Relaxed structures from a DFT study of the aqueous oxidation of the Si-Si bond of SiH2(OH)-SiH2SiH3 (a cluster model of silicon) by H2O2; 3 further explicit waters, multistep oxidation

They can include metastable forms and fragments. Learned potentials proposed many of the starting structures.

The reactants' complex (16 H, 6 O and 3 Si atoms, singlet), relaxed in B3LYP-D4 in a continuum of water:
25
pbc="F F F"
O -1.345 0.684 -1.252
Si -1.908 1.817 -0.168
Si -0.875 1.564 1.929
Si 1.461 1.706 1.732
O 1.79 -1.752 -1.258
O 0.877 -2.52 -2.07
O 0.688 -2.051 1.301
O 1.245 0.699 -2.156
O -1.314 -1.881 -0.517
H -1.396 -0.274 -0.98
H -1.573 3.137 -0.758
H -3.389 1.721 -0.041
H -1.259 0.258 2.531
H -1.352 2.644 2.84
H 1.836 3.061 1.245
H 2.123 1.482 3.045
H 1.976 0.703 0.768
H 1.652 -0.818 -1.598
H 0.012 -2.391 -1.603
H 0.88 -2.946 1.622
H 1.235 -1.95 0.488
H 1.238 0.731 -3.125
H 0.296 0.766 -1.889
H -2.125 -2.397 -0.391
H -0.772 -1.993 0.305

The products' complex (16 H, 6 O and 3 Si atoms, singlet), relaxed in B3LYP-D4 in a continuum of water:
25
pbc="F F F"
O -1.173 1.6 -1.055
Si 0.444 1.836 -1.047
Si 1.088 1.138 1.899
Si -1.129 1.396 2.638
O -1.948 -0.902 -1.45
O 1.151 1.048 0.232
O -0.86 -2.347 0.669
O 1.555 -1.653 -0.537
O 0.231 -1.72 -2.981
H -1.511 0.664 -1.197
H 0.661 3.29 -0.902
H 1.098 1.286 -2.253
H 1.684 -0.12 2.41
H 1.928 2.28 2.346
H -1.703 2.67 2.132
H -1.149 1.42 4.125
H -1.968 0.266 2.165
H -1.271 -1.195 -2.105
H 1.624 -0.713 -0.272
H -0.916 -1.928 1.542
H -1.692 -1.393 -0.634
H 0.057 -2.17 0.359
H 2.426 -2.042 -0.363
H 0.566 -1 -3.537
H 0.808 -1.711 -2.183

An intermediate (16 H, 6 O and 3 Si atoms, singlet), relaxed in B3LYP-D4 in a continuum of water:
25
pbc="F F F"
O 0.67 0.161 -2.246
Si -0.898 0.734 -1.824
Si -2.087 -0.028 0.073
Si -1.33 -2.192 0.585
O 1.071 2.69 -1.296
O 0.042 1.901 -0.623
O 2.39 -0.81 -0.361
O 1.462 1.011 1.208
O 0.207 0.158 3.336
H 0.658 -0.449 -2.998
H -1.39 1.936 -2.559
H -1.605 -0.323 -2.7
H -2.059 0.777 1.33
H -3.52 -0.155 -0.33
H -2.191 -2.873 1.592
H -1.317 -3.037 -0.641
H 0.054 -2.161 1.126
H 1.538 2.001 -1.811
H 0.289 -0.803 3.45
H 1.815 -0.505 -1.11
H 3.3 -0.64 -0.649
H 1.909 0.239 0.712
H 0.958 0.649 2.008
H 0.78 1.402 0.483
H -0.747 0.315 3.245
